Relaxed point defects in Zn4BeS5 (I-4m2)

Each is one defect in a periodic cell, named by the atoms that it adds and removes. Nearby atoms may have rearranged, and its site needn't be the most stable one. Unless it was free, the lattice is the bulk crystal's, which may come from another functional.

Ga in place of one Zn atom (Be9GaS45Zn35, charge +1), loosely relaxed in r2SCAN:
90
Lattice="11.1786 0 0 0 11.1786 0 5.5893 5.5893 13.3127" pbc="T T T"
Be 3.681 3.739 0.011
Be 7.498 3.738 0.013
Be 11.179 3.725 0.012
Be 3.685 7.442 0.009
Be 7.494 7.441 0.009
Be 11.179 7.452 0.01
Be 11.178 11.178 0.006
S 3.736 1.876 1.101
S 7.444 1.876 1.101
S 11.177 1.865 1.117
S 3.723 5.589 1.117
S 7.451 5.589 1.116
S 11.179 5.589 1.119
S 3.735 9.306 1.1
S 7.443 9.305 1.099
S 11.177 9.313 1.115
Zn 1.867 1.868 2.501
Zn 5.59 1.866 2.513
Zn 9.31 1.868 2.504
Zn 1.856 5.587 2.523
Zn 5.587 5.589 2.522
Zn 9.319 5.587 2.516
Zn 1.864 9.315 2.502
Zn 5.591 9.313 2.51
Zn 9.31 9.312 2.503
S 1.864 3.721 3.895
S 5.589 3.725 3.896
S 9.312 3.724 3.893
S 1.865 7.457 3.891
S 5.59 7.455 3.894
S 9.313 7.453 3.891
S 1.87 11.18 3.879
S 5.59 11.176 3.889
S 9.309 11.178 3.881
Zn 11.18 11.178 5.248
Zn 3.725 3.727 5.277
Zn 7.454 3.727 5.279
Zn 11.176 3.73 5.272
Zn 3.726 7.448 5.272
Zn 7.454 7.449 5.276
Zn 11.178 7.446 5.267
Zn 3.724 11.181 5.268
Zn 7.456 11.177 5.272
S 3.727 5.59 6.658
S 7.454 5.589 6.66
S 11.179 5.59 6.661
S 3.728 9.32 6.659
S 7.454 9.319 6.665
S 11.181 9.322 6.65
S 3.722 13.035 6.665
S 7.454 13.035 6.666
S 11.175 13.032 6.655
Zn 5.589 5.589 8.037
Zn 9.315 5.591 8.034
Zn 13.045 5.587 8.032
Zn 5.588 9.306 8.04
Zn 9.325 9.284 8.014
Zn 13.039 9.284 8.011
Zn 5.587 13.056 8.039
Zn 9.319 13.072 8.024
Zn 13.032 13.071 8.022
S 5.59 7.45 9.421
S 9.305 7.455 9.42
S 13.05 7.454 9.418
S 5.591 11.182 9.415
S 5.59 14.907 9.425
S 9.303 14.904 9.422
S 13.044 14.902 9.425
S 9.355 11.178 9.45
S 13.007 11.177 9.454
Zn 7.442 7.446 10.806
Zn 11.179 7.42 10.763
Zn 14.914 7.446 10.804
Zn 7.426 11.177 10.82
Ga 11.18 11.172 10.795
Zn 14.938 11.174 10.825
Zn 7.441 14.913 10.808
Zn 11.171 14.938 10.766
Zn 14.912 14.914 10.805
S 7.45 5.59 12.198
S 11.18 5.589 12.189
S 14.906 5.591 12.197
S 7.446 9.317 12.193
S 11.18 9.335 12.154
S 14.911 9.313 12.195
S 7.447 13.04 12.191
S 11.18 13.013 12.152
S 14.91 13.041 12.189
Be 9.309 5.59 13.304
Be 13.048 5.59 13.305

Ga in place of one Zn atom (Be9GaS45Zn35, charge -1), loosely relaxed in r2SCAN:
90
Lattice="11.1786 0 0 0 11.1786 0 5.5893 5.5893 13.3127" pbc="T T T"
Be 0.001 3.746 -0.001
Be 11.177 7.473 0.017
Be 11.177 11.175 0.02
S 3.751 1.898 1.072
S 7.429 1.898 1.071
S 11.177 1.893 1.108
S 3.735 5.595 1.107
S 7.446 5.597 1.106
S 11.181 5.605 1.126
S 3.736 9.31 1.104
S 7.433 9.309 1.102
S 11.173 9.329 1.13
Zn 5.591 1.864 2.512
Zn 1.893 1.954 2.468
Zn 9.285 1.953 2.469
Zn 1.878 5.601 2.516
Zn 5.592 5.596 2.511
Zn 9.305 5.602 2.513
Zn 1.886 9.346 2.535
Zn 5.585 9.332 2.516
Zn 9.279 9.337 2.529
S 2.025 11.297 3.801
S 9.145 11.291 3.795
S 5.59 3.735 3.895
S 1.857 3.759 3.902
S 9.326 3.761 3.903
S 1.904 7.437 3.904
S 9.286 7.435 3.907
S 5.59 7.461 3.894
S 5.587 11.184 3.902
Ga 11.175 10.121 4.561
Zn 11.183 3.587 5.333
Zn 3.721 3.73 5.275
Zn 7.461 3.732 5.274
Zn 11.188 7.45 5.312
Zn 3.742 7.455 5.292
Zn 7.444 7.454 5.289
Zn 3.738 11.215 5.301
Zn 7.435 11.213 5.302
S 11.181 5.523 6.646
S 11.173 12.858 6.57
S 3.731 5.593 6.67
S 7.451 5.594 6.669
S 3.722 9.329 6.668
S 7.465 9.327 6.667
S 3.731 13.068 6.681
S 7.445 13.069 6.676
S 11.185 9.177 6.912
Zn 5.592 5.592 8.046
Zn 9.333 5.57 8.036
Zn 13.029 5.572 8.038
Zn 5.594 9.324 8.033
Zn 9.395 13.037 7.967
Zn 12.954 13.031 7.967
Zn 5.59 13.066 8.048
Zn 9.284 9.296 8.131
Zn 13.083 9.294 8.134
S 5.593 7.46 9.427
S 5.589 11.191 9.418
S 9.289 11.208 9.426
S 13.061 11.205 9.431
S 5.595 14.918 9.441
S 9.314 14.882 9.411
S 13.049 14.88 9.411
S 9.289 7.4 9.465
S 13.075 7.401 9.471
Zn 7.439 7.441 10.833
Zn 14.927 7.446 10.838
Zn 11.181 7.451 10.802
Zn 7.443 11.205 10.804
Zn 11.174 11.195 10.759
Zn 14.91 11.202 10.803
Zn 7.466 14.907 10.806
Zn 11.182 14.902 10.779
Zn 14.901 14.904 10.804
S 7.447 5.583 12.217
S 11.179 5.58 12.186
S 14.909 5.582 12.214
S 7.449 9.333 12.188
S 11.179 9.341 12.156
S 14.909 9.336 12.192
S 11.177 13.042 12.178
S 7.448 13.053 12.208
S 14.907 13.05 12.207
Be 9.323 5.592 13.31
Be 13.032 5.592 13.31
Be 9.331 9.333 13.283
Be 13.025 9.334 13.284
Be 9.325 13.049 13.306
Be 13.028 13.049 13.304

Ga in place of one Zn atom (Be9GaS45Zn35, charge +1), relaxed in HSE06:
90
Lattice="11.1786 0 0 0 11.1786 0 5.5893 5.5893 13.3127" pbc="T T T"
Be 7.457 7.444 -0.001
S 3.723 1.847 1.104
S 7.458 1.847 1.105
S 11.181 1.851 1.086
S 3.729 5.581 1.091
S 7.453 5.581 1.092
S 11.181 5.581 1.091
S 3.725 9.316 1.103
S 7.457 9.316 1.103
S 11.181 9.314 1.086
Zn 1.855 1.89 2.472
Zn 5.591 1.868 2.489
Zn 9.329 1.889 2.472
Zn 1.869 5.586 2.475
Zn 5.592 5.586 2.484
Zn 9.316 5.587 2.476
Zn 1.857 9.279 2.47
Zn 5.592 9.305 2.49
Zn 9.328 9.279 2.47
S 1.871 3.725 3.875
S 5.591 3.724 3.873
S 9.31 3.725 3.874
S 1.87 7.446 3.877
S 5.593 7.446 3.873
S 9.311 7.447 3.876
S 1.841 11.172 3.908
S 5.591 11.176 3.876
S 9.341 11.171 3.907
Zn 11.181 3.752 5.23
Zn 11.18 7.416 5.232
Zn 3.738 3.732 5.261
Zn 7.445 3.733 5.263
Zn 3.74 7.438 5.262
Zn 7.445 7.438 5.263
Zn 3.762 11.176 5.298
Zn 7.421 11.175 5.297
Ga 11.18 11.176 5.262
S 11.177 9.338 6.616
S 11.178 13.01 6.622
S 3.727 5.584 6.652
S 7.448 5.585 6.654
S 11.178 5.581 6.652
S 3.726 9.302 6.65
S 7.451 9.303 6.651
S 3.727 13.045 6.652
S 7.449 13.045 6.652
Zn 5.587 5.581 8.045
Zn 9.306 5.583 8.039
Zn 13.049 5.58 8.039
Zn 5.588 9.303 8.052
Zn 9.284 9.316 8.059
Zn 13.07 9.316 8.059
Zn 5.587 13.036 8.054
Zn 9.281 13.021 8.06
Zn 13.072 13.02 8.06
S 5.589 7.443 9.428
S 9.323 7.448 9.418
S 13.033 7.448 9.417
S 5.587 11.168 9.428
S 9.322 11.168 9.436
S 13.034 11.168 9.437
S 5.589 14.898 9.427
S 9.325 14.893 9.415
S 13.032 14.891 9.415
Zn 7.453 7.444 10.81
Zn 11.178 7.443 10.819
Zn 14.902 7.443 10.81
Zn 7.446 11.169 10.822
Zn 11.177 11.169 10.839
Zn 14.908 11.169 10.822
Zn 7.454 14.893 10.808
Zn 11.178 14.893 10.819
Zn 14.901 14.892 10.808
S 7.457 5.579 12.202
S 11.18 5.579 12.211
S 14.901 5.578 12.202
S 7.455 9.304 12.208
S 11.179 9.299 12.219
S 14.903 9.304 12.209
S 7.455 13.036 12.21
S 11.18 13.039 12.22
S 14.904 13.036 12.21
Be 5.59 5.582 13.289
Be 5.59 9.312 13.297
Be 9.313 9.307 13.311
Be 13.045 9.307 13.311
Be 5.59 13.028 13.3
Be 9.313 13.033 13.311
Be 9.314 16.76 13.306
Be 13.045 16.76 13.306

Ga in place of one Zn atom (Be9GaS45Zn35, atomic moments summing to 0.7 μB), relaxed in HSE06:
90
Lattice="11.1786 0 0 0 11.1786 0 5.5893 5.5893 13.3127" pbc="T T T"
Be 11.18 11.171 0.011
S 3.74 1.868 1.073
S 7.439 1.869 1.071
S 11.182 1.866 1.093
S 3.729 5.584 1.092
S 7.452 5.583 1.09
S 11.182 5.583 1.101
S 3.74 9.293 1.076
S 7.441 9.294 1.071
S 11.181 9.299 1.094
Zn 1.883 1.883 2.462
Zn 5.591 1.863 2.486
Zn 9.299 1.885 2.457
Zn 1.87 5.583 2.495
Zn 5.592 5.584 2.49
Zn 9.315 5.586 2.493
Zn 1.883 9.292 2.465
Zn 5.593 9.311 2.489
Zn 9.3 9.29 2.459
S 1.947 11.179 3.803
S 9.225 11.178 3.792
S 1.865 3.717 3.882
S 5.592 3.721 3.878
S 9.317 3.72 3.877
S 5.591 7.447 3.876
S 1.866 7.451 3.879
S 9.317 7.452 3.878
S 5.589 11.178 3.872
Zn 3.73 3.725 5.263
Zn 7.455 3.724 5.264
Zn 11.18 3.737 5.262
Zn 3.731 7.443 5.265
Zn 7.454 7.445 5.264
Zn 11.181 7.43 5.262
Zn 3.742 11.175 5.269
Zn 7.439 11.175 5.266
Ga 11.173 11.169 5.263
S 3.727 5.582 6.656
S 7.45 5.583 6.654
S 11.178 5.582 6.66
S 11.181 9.219 6.732
S 3.722 9.306 6.651
S 7.457 9.308 6.65
S 3.72 13.041 6.65
S 7.455 13.04 6.652
S 11.183 13.12 6.725
Zn 5.588 5.581 8.043
Zn 9.312 5.58 8.043
Zn 13.042 5.58 8.042
Zn 5.589 9.304 8.035
Zn 5.586 13.034 8.036
Zn 9.295 9.287 8.069
Zn 13.063 9.287 8.071
Zn 13.062 13.05 8.069
Zn 9.298 13.051 8.065
S 5.586 7.445 9.426
S 9.301 7.429 9.449
S 13.057 7.428 9.448
S 5.589 11.169 9.419
S 9.304 11.17 9.424
S 13.055 11.169 9.425
S 5.586 14.895 9.424
S 9.302 14.909 9.446
S 13.055 14.909 9.444
Zn 7.439 7.435 10.826
Zn 11.179 7.443 10.813
Zn 14.914 7.435 10.83
Zn 7.446 11.168 10.814
Zn 11.18 11.168 10.791
Zn 14.911 11.17 10.814
Zn 7.439 14.904 10.825
Zn 11.179 14.894 10.811
Zn 14.913 14.902 10.826
S 7.447 5.581 12.228
S 11.177 5.58 12.206
S 14.913 5.578 12.229
S 7.452 9.307 12.21
S 11.178 9.318 12.194
S 14.909 9.31 12.209
S 7.451 13.032 12.208
S 11.179 13.021 12.192
S 14.909 13.032 12.209
Be 5.591 9.315 13.307
Be 9.322 9.316 13.298
Be 13.036 9.315 13.294
Be 5.591 13.028 13.307
Be 9.322 13.027 13.295
Be 13.036 13.026 13.293
Be 9.32 16.758 13.308
Be 13.036 16.759 13.304

Ga in place of one Zn atom (Be9GaS45Zn35, charge -1), relaxed in HSE06:
90
Lattice="11.1786 0 0 0 11.1786 0 5.5893 5.5893 13.3127" pbc="T T T"
Be 0.001 3.744 0.002
Be 11.178 7.476 0.02
Be 11.179 11.173 0.019
S 3.754 1.894 1.052
S 7.426 1.895 1.054
S 11.181 1.889 1.09
S 3.734 5.595 1.087
S 7.448 5.594 1.088
S 11.181 5.606 1.106
S 3.74 9.312 1.085
S 7.433 9.311 1.083
S 11.176 9.33 1.117
Zn 1.899 1.957 2.45
Zn 9.286 1.957 2.447
Zn 5.59 1.867 2.495
Zn 1.877 5.603 2.501
Zn 5.592 5.603 2.495
Zn 9.307 5.602 2.5
Zn 1.895 9.346 2.517
Zn 5.588 9.333 2.503
Zn 9.277 9.344 2.511
S 2.032 11.3 3.79
S 9.146 11.298 3.782
S 5.592 3.737 3.878
S 1.854 3.759 3.893
S 9.328 3.758 3.891
S 1.899 7.442 3.891
S 9.288 7.443 3.887
S 5.594 7.463 3.887
S 5.591 11.189 3.889
Ga 11.176 10.115 4.538
Zn 11.181 3.582 5.33
Zn 3.723 3.731 5.265
Zn 7.461 3.731 5.265
Zn 11.183 7.446 5.298
Zn 3.739 7.459 5.287
Zn 7.451 7.458 5.285
Zn 3.746 11.216 5.299
Zn 7.438 11.215 5.299
S 11.178 5.525 6.644
S 11.178 12.841 6.557
S 3.73 5.593 6.669
S 7.451 5.593 6.669
S 3.72 9.33 6.671
S 7.462 9.329 6.67
S 3.728 13.071 6.682
S 7.448 13.07 6.684
S 11.185 9.182 6.895
Zn 9.332 5.573 8.043
Zn 13.025 5.572 8.044
Zn 5.591 9.324 8.042
Zn 9.405 13.029 7.972
Zn 12.949 13.028 7.972
Zn 5.59 5.596 8.056
Zn 9.287 9.298 8.128
Zn 13.077 9.297 8.135
Zn 5.587 13.066 8.06
S 5.59 7.463 9.442
S 5.588 11.189 9.434
S 9.293 11.204 9.442
S 13.06 11.205 9.445
S 9.317 14.879 9.42
S 13.038 14.879 9.421
S 9.283 7.408 9.476
S 13.071 7.405 9.48
S 5.589 14.923 9.455
Zn 11.175 7.447 10.812
Zn 7.445 11.2 10.824
Zn 11.175 11.192 10.784
Zn 14.908 11.199 10.824
Zn 7.467 14.903 10.818
Zn 11.177 14.901 10.801
Zn 14.889 14.902 10.817
Zn 7.434 7.443 10.851
Zn 14.923 7.442 10.851
S 7.448 5.579 12.233
S 11.179 5.582 12.205
S 14.911 5.578 12.232
S 7.45 9.332 12.212
S 11.179 9.334 12.176
S 14.91 9.331 12.212
S 11.179 13.04 12.203
S 7.449 13.052 12.229
S 14.909 13.052 12.229
Be 9.323 5.591 13.308
Be 13.034 5.592 13.308
Be 9.333 9.332 13.284
Be 13.026 9.332 13.284
Be 9.325 13.049 13.308
Be 13.031 13.047 13.307

In in place of one Zn atom (Be9InS45Zn35, charge +1), relaxed in r2SCAN:
90
Lattice="11.1786 0 0 0 11.1786 0 5.5893 5.5893 13.3127" pbc="T T T"
S 3.74 1.861 1.096
S 7.441 1.861 1.097
S 11.178 1.859 1.105
S 3.73 5.582 1.11
S 7.451 5.582 1.109
S 11.178 5.582 1.114
S 3.74 9.303 1.096
S 7.441 9.302 1.095
S 11.178 9.304 1.104
Zn 1.876 1.915 2.449
Zn 9.302 9.249 2.449
Zn 1.876 9.251 2.447
Zn 5.591 1.872 2.499
Zn 9.303 1.914 2.451
Zn 1.868 5.581 2.49
Zn 5.591 5.582 2.499
Zn 9.31 5.581 2.491
Zn 5.591 9.292 2.498
S 1.97 11.171 3.808
S 9.21 11.17 3.81
S 1.869 3.722 3.887
S 5.591 3.722 3.887
S 9.31 3.722 3.889
S 1.868 7.443 3.886
S 5.59 7.442 3.886
S 9.309 7.442 3.887
S 5.59 11.171 3.867
Zn 11.179 3.778 5.237
Zn 11.177 7.385 5.235
Zn 3.737 3.733 5.27
Zn 7.444 3.731 5.273
Zn 3.735 7.438 5.269
Zn 7.444 7.437 5.272
Zn 3.79 11.174 5.303
Zn 7.392 11.174 5.303
In 11.181 11.171 5.268
S 3.729 13.043 6.65
S 3.728 5.586 6.654
S 7.45 5.584 6.656
S 11.176 5.582 6.669
S 11.18 9.204 6.729
S 3.73 9.304 6.65
S 7.453 9.304 6.653
S 7.451 13.042 6.653
S 11.18 13.137 6.731
Zn 5.588 5.587 8.04
Zn 9.302 5.584 8.044
Zn 13.053 5.583 8.038
Zn 5.591 9.305 8.046
Zn 5.587 13.044 8.047
Zn 9.261 9.291 8.092
Zn 13.103 9.291 8.088
Zn 9.26 13.046 8.092
Zn 13.104 13.044 8.09
S 5.59 7.445 9.419
S 9.313 7.431 9.437
S 13.048 7.43 9.433
S 5.59 11.174 9.411
S 9.315 11.169 9.425
S 13.047 11.168 9.423
S 5.587 14.903 9.418
S 9.311 14.91 9.434
S 13.046 14.91 9.43
Zn 7.442 7.444 10.81
Zn 11.184 7.447 10.811
Zn 14.914 7.444 10.809
Zn 7.442 11.17 10.806
Zn 11.183 11.172 10.806
Zn 14.917 11.169 10.805
Zn 7.439 14.901 10.808
Zn 11.182 14.895 10.808
Zn 14.91 14.901 10.808
S 7.449 5.582 12.196
S 11.18 5.581 12.188
S 14.908 5.582 12.196
S 7.452 9.31 12.19
S 11.18 9.312 12.185
S 14.906 9.309 12.19
S 7.452 13.033 12.188
S 11.18 13.03 12.184
S 14.906 13.033 12.187
Be 5.589 9.319 13.298
Be 9.319 9.317 13.298
Be 13.039 9.316 13.298
Be 5.589 13.023 13.296
Be 9.319 13.026 13.296
Be 13.039 13.025 13.296
Be 5.589 16.76 13.3
Be 9.317 16.76 13.296
Be 13.04 16.76 13.297

In in place of one Zn atom (Be9InS45Zn35, charge -1), relaxed in r2SCAN:
90
Lattice="11.1786 0 0 0 11.1786 0 5.5893 5.5893 13.3127" pbc="T T T"
Be 11.177 7.479 0.027
Be 11.179 11.162 0.047
S 3.78 1.919 1.03
S 7.402 1.92 1.027
S 11.178 1.911 1.099
S 3.731 5.601 1.106
S 7.449 5.601 1.101
S 11.18 5.613 1.127
S 3.742 9.298 1.09
S 7.429 9.298 1.088
S 11.176 9.323 1.163
Zn 1.92 2.001 2.406
Zn 9.26 2.005 2.405
Zn 5.593 1.865 2.507
Zn 1.872 5.632 2.519
Zn 5.593 5.607 2.504
Zn 9.307 5.628 2.513
Zn 5.586 9.329 2.505
Zn 9.272 9.349 2.524
Zn 1.898 9.359 2.53
S 2.146 11.337 3.677
S 9.012 11.334 3.662
S 5.59 3.743 3.886
S 1.861 3.767 3.886
S 9.32 3.769 3.887
S 1.878 7.47 3.912
S 5.591 7.466 3.899
S 9.31 7.464 3.91
S 5.584 11.177 3.887
In 11.17 10.398 4.886
Zn 11.179 3.557 5.293
Zn 3.723 3.736 5.267
Zn 7.46 3.737 5.267
Zn 11.185 7.421 5.337
Zn 3.732 7.469 5.285
Zn 7.455 7.47 5.282
Zn 3.748 11.218 5.279
Zn 7.422 11.217 5.279
S 11.181 5.455 6.641
S 11.172 12.817 6.558
S 3.733 5.602 6.66
S 7.452 5.602 6.658
S 3.717 9.342 6.664
S 7.47 9.343 6.663
S 3.73 13.065 6.667
S 7.451 13.066 6.664
S 11.187 8.878 7.156
Zn 5.594 5.605 8.042
Zn 9.332 5.563 8.036
Zn 13.03 5.561 8.037
Zn 5.593 9.34 8.027
Zn 9.377 13.009 7.972
Zn 12.974 13.006 7.965
Zn 5.591 13.073 8.039
Zn 9.23 9.247 8.186
Zn 13.14 9.245 8.19
S 5.595 7.472 9.422
S 5.591 11.205 9.412
S 9.282 11.19 9.425
S 13.07 11.19 9.426
S 5.594 14.925 9.435
S 9.312 14.862 9.402
S 13.044 14.858 9.404
S 13.119 7.348 9.524
S 9.248 7.35 9.52
Zn 11.176 11.198 10.745
Zn 11.183 7.442 10.79
Zn 7.437 11.213 10.807
Zn 14.917 11.212 10.804
Zn 7.464 14.907 10.804
Zn 11.178 14.898 10.775
Zn 14.898 14.904 10.802
Zn 7.407 7.425 10.869
Zn 14.962 7.423 10.87
S 11.18 9.349 12.127
S 7.434 5.565 12.237
S 11.179 5.572 12.179
S 14.924 5.563 12.237
S 7.445 9.343 12.184
S 14.915 9.342 12.183
S 11.178 13.035 12.165
S 7.443 13.057 12.209
S 14.911 13.055 12.208
Be 9.326 5.588 13.303
Be 13.029 5.589 13.302
Be 5.59 9.349 13.305
Be 9.341 9.347 13.26
Be 13.016 9.347 13.259
Be 9.33 13.047 13.299
Be 13.024 13.048 13.298

In in place of one Zn atom (Be9InS45Zn35, atomic moments summing to 0.7 μB), relaxed in r2SCAN:
90
Lattice="11.1786 0 0 0 11.1786 0 5.5893 5.5893 13.3127" pbc="T T T"
Be 11.179 11.172 0.022
S 3.753 1.88 1.074
S 7.426 1.883 1.071
S 11.179 1.873 1.118
S 3.729 5.581 1.105
S 7.452 5.582 1.104
S 11.179 5.581 1.117
S 3.754 9.285 1.074
S 7.428 9.281 1.071
S 11.177 9.294 1.116
Zn 9.281 1.913 2.45
Zn 1.896 1.903 2.454
Zn 5.592 1.869 2.504
Zn 1.869 5.583 2.503
Zn 5.592 5.583 2.501
Zn 9.311 5.586 2.504
Zn 1.895 9.259 2.45
Zn 5.594 9.296 2.501
Zn 9.282 9.26 2.45
S 2.044 11.17 3.722
S 9.104 11.176 3.702
S 1.862 3.722 3.891
S 5.59 3.729 3.895
S 9.315 3.726 3.893
S 1.865 7.445 3.892
S 5.59 7.439 3.894
S 9.318 7.447 3.895
S 5.583 11.17 3.865
Zn 3.726 3.722 5.275
Zn 7.453 3.722 5.278
Zn 11.177 3.748 5.27
Zn 3.727 7.448 5.274
Zn 7.454 7.449 5.275
Zn 11.182 7.409 5.27
Zn 3.757 11.171 5.267
Zn 7.41 11.177 5.267
In 11.158 11.156 5.275
S 3.724 13.03 6.649
S 3.729 5.586 6.651
S 7.451 5.585 6.652
S 11.177 5.578 6.665
S 3.73 9.314 6.651
S 7.459 9.317 6.651
S 7.458 13.032 6.654
S 11.189 9.097 6.839
S 11.185 13.224 6.823
Zn 5.589 5.586 8.036
Zn 9.313 5.583 8.038
Zn 13.044 5.583 8.035
Zn 5.593 9.306 8.032
Zn 5.588 13.042 8.03
Zn 9.273 9.263 8.091
Zn 13.101 9.259 8.095
Zn 9.276 13.073 8.091
Zn 13.091 13.075 8.093
S 5.591 7.445 9.418
S 5.592 11.174 9.402
S 9.292 11.169 9.4
S 13.062 11.168 9.404
S 5.591 14.901 9.418
S 9.295 7.411 9.461
S 13.07 7.407 9.465
S 9.295 14.929 9.458
S 13.068 14.931 9.46
Zn 11.174 11.174 10.747
Zn 7.435 7.435 10.823
Zn 11.184 7.445 10.804
Zn 14.928 7.439 10.828
Zn 7.443 11.171 10.797
Zn 14.917 11.171 10.794
Zn 7.435 14.908 10.821
Zn 11.183 14.895 10.802
Zn 14.926 14.914 10.825
S 7.437 5.582 12.218
S 11.179 5.579 12.187
S 14.92 5.586 12.222
S 7.449 9.314 12.188
S 11.178 9.333 12.154
S 14.91 9.318 12.191
S 7.448 13.028 12.189
S 11.18 13.011 12.158
S 14.911 13.028 12.186
Be 5.591 9.316 13.306
Be 9.329 9.32 13.282
Be 13.027 9.322 13.281
Be 5.59 13.026 13.307
Be 9.328 13.021 13.284
Be 13.03 13.02 13.282
Be 9.321 16.76 13.299
Be 13.035 16.76 13.301

In in place of one Zn atom (Be9InS45Zn35, charge +1), relaxed in HSE06:
90
Lattice="11.1786 0 0 0 11.1786 0 5.5893 5.5893 13.3127" pbc="T T T"
S 3.738 1.86 1.079
S 7.443 1.859 1.079
S 11.181 1.858 1.088
S 3.731 5.583 1.089
S 7.451 5.582 1.089
S 11.181 5.582 1.096
S 3.738 9.304 1.081
S 7.444 9.303 1.08
S 11.181 9.305 1.089
Zn 1.877 1.915 2.439
Zn 9.306 1.914 2.438
Zn 1.877 9.255 2.441
Zn 9.306 9.255 2.44
Zn 5.591 1.876 2.482
Zn 1.871 5.585 2.475
Zn 5.592 5.585 2.482
Zn 9.312 5.584 2.475
Zn 5.592 9.297 2.483
S 1.959 11.176 3.81
S 9.223 11.175 3.808
S 1.87 3.724 3.878
S 5.591 3.725 3.874
S 9.312 3.724 3.877
S 1.87 7.444 3.878
S 5.592 7.445 3.874
S 9.311 7.444 3.877
S 5.592 11.177 3.857
Zn 11.181 3.78 5.233
Zn 11.18 7.385 5.233
Zn 3.738 3.733 5.262
Zn 7.445 3.733 5.263
Zn 3.739 7.437 5.263
Zn 7.445 7.438 5.264
Zn 3.789 11.176 5.294
Zn 7.397 11.175 5.294
In 11.18 11.171 5.266
S 3.728 9.304 6.648
S 7.45 9.304 6.649
S 3.727 13.045 6.649
S 3.726 5.583 6.653
S 7.449 5.584 6.654
S 11.178 5.582 6.671
S 11.179 9.211 6.718
S 7.45 13.044 6.65
S 11.179 13.131 6.718
Zn 5.586 5.582 8.045
Zn 9.299 5.581 8.046
Zn 13.054 5.58 8.047
Zn 5.589 9.301 8.053
Zn 9.26 9.293 8.09
Zn 13.097 9.293 8.091
Zn 5.587 13.04 8.053
Zn 9.26 13.044 8.09
Zn 13.097 13.044 8.091
S 5.588 7.442 9.43
S 9.311 7.432 9.443
S 13.046 7.431 9.442
S 5.588 11.17 9.422
S 9.314 11.169 9.432
S 13.044 11.169 9.431
S 5.586 14.901 9.427
S 9.31 14.908 9.441
S 13.046 14.907 9.441
Zn 7.441 7.441 10.824
Zn 11.178 7.444 10.823
Zn 14.913 7.44 10.825
Zn 7.442 11.168 10.821
Zn 11.178 11.168 10.819
Zn 14.913 11.169 10.821
Zn 7.44 14.897 10.823
Zn 11.178 14.893 10.821
Zn 14.911 14.896 10.824
S 7.45 5.58 12.216
S 11.179 5.579 12.208
S 14.909 5.579 12.216
S 7.452 9.308 12.21
S 11.179 9.31 12.205
S 14.907 9.308 12.21
S 7.452 13.032 12.209
S 11.179 13.028 12.205
S 14.907 13.032 12.21
Be 5.59 9.317 13.301
Be 9.319 9.315 13.3
Be 13.04 9.315 13.299
Be 5.59 13.024 13.3
Be 9.318 13.027 13.299
Be 13.039 13.026 13.298
Be 5.59 16.759 13.302
Be 9.317 16.759 13.299
Be 13.041 16.759 13.298

In in place of one Zn atom (Be9InS45Zn35, atomic moments summing to 0.7 μB), relaxed in HSE06:
90
Lattice="11.1786 0 0 0 11.1786 0 5.5893 5.5893 13.3127" pbc="T T T"
Be 11.18 11.17 0.021
S 7.424 1.882 1.048
S 3.753 1.879 1.052
S 11.182 1.873 1.093
S 3.731 5.582 1.084
S 7.452 5.583 1.085
S 11.182 5.583 1.102
S 3.751 9.285 1.055
S 7.425 9.284 1.051
S 11.183 9.293 1.096
Zn 1.899 1.908 2.433
Zn 9.283 1.916 2.424
Zn 1.898 9.266 2.438
Zn 9.284 9.263 2.429
Zn 5.591 1.868 2.48
Zn 1.873 5.585 2.487
Zn 5.592 5.587 2.482
Zn 9.312 5.588 2.486
Zn 5.591 9.305 2.482
S 2.044 11.18 3.716
S 9.11 11.182 3.687
S 1.867 3.723 3.876
S 5.592 3.727 3.874
S 9.316 3.725 3.875
S 1.867 7.446 3.878
S 5.594 7.445 3.875
S 9.318 7.45 3.876
S 5.586 11.176 3.857
Zn 3.731 3.724 5.263
Zn 7.453 3.725 5.263
Zn 11.182 3.752 5.258
Zn 3.733 7.445 5.264
Zn 7.455 7.448 5.264
Zn 11.182 7.41 5.261
Zn 3.757 11.176 5.266
Zn 7.419 11.176 5.263
In 11.156 11.153 5.266
S 3.727 5.583 6.653
S 7.45 5.585 6.653
S 11.177 5.578 6.669
S 3.726 9.31 6.651
S 7.456 9.312 6.65
S 3.724 13.038 6.652
S 7.453 13.037 6.651
S 11.186 9.1 6.835
S 11.184 13.22 6.813
Zn 5.588 5.582 8.044
Zn 9.309 5.581 8.048
Zn 13.044 5.58 8.048
Zn 5.591 9.301 8.039
Zn 5.588 13.04 8.04
Zn 9.269 9.269 8.099
Zn 13.096 9.268 8.106
Zn 9.272 13.067 8.093
Zn 13.089 13.067 8.099
S 5.59 7.443 9.433
S 5.59 11.17 9.415
S 9.3 11.169 9.423
S 13.059 11.17 9.426
S 5.588 14.9 9.432
S 9.29 7.414 9.474
S 13.068 7.411 9.477
S 9.291 14.923 9.469
S 13.066 14.924 9.471
Zn 7.431 7.433 10.844
Zn 11.177 7.442 10.818
Zn 14.927 7.432 10.846
Zn 7.443 11.169 10.813
Zn 11.178 11.168 10.779
Zn 14.915 11.171 10.814
Zn 7.432 14.904 10.841
Zn 11.177 14.893 10.816
Zn 14.924 14.904 10.843
S 7.439 5.579 12.239
S 11.178 5.578 12.205
S 14.921 5.578 12.241
S 7.448 9.315 12.21
S 11.178 9.325 12.181
S 14.912 9.315 12.209
S 7.447 13.026 12.21
S 11.179 13.014 12.183
S 14.912 13.026 12.212
Be 5.591 9.319 13.308
Be 9.327 9.32 13.284
Be 13.03 9.322 13.282
Be 5.591 13.026 13.309
Be 9.326 13.022 13.285
Be 13.031 13.021 13.284
Be 9.322 16.759 13.299
Be 13.035 16.76 13.299
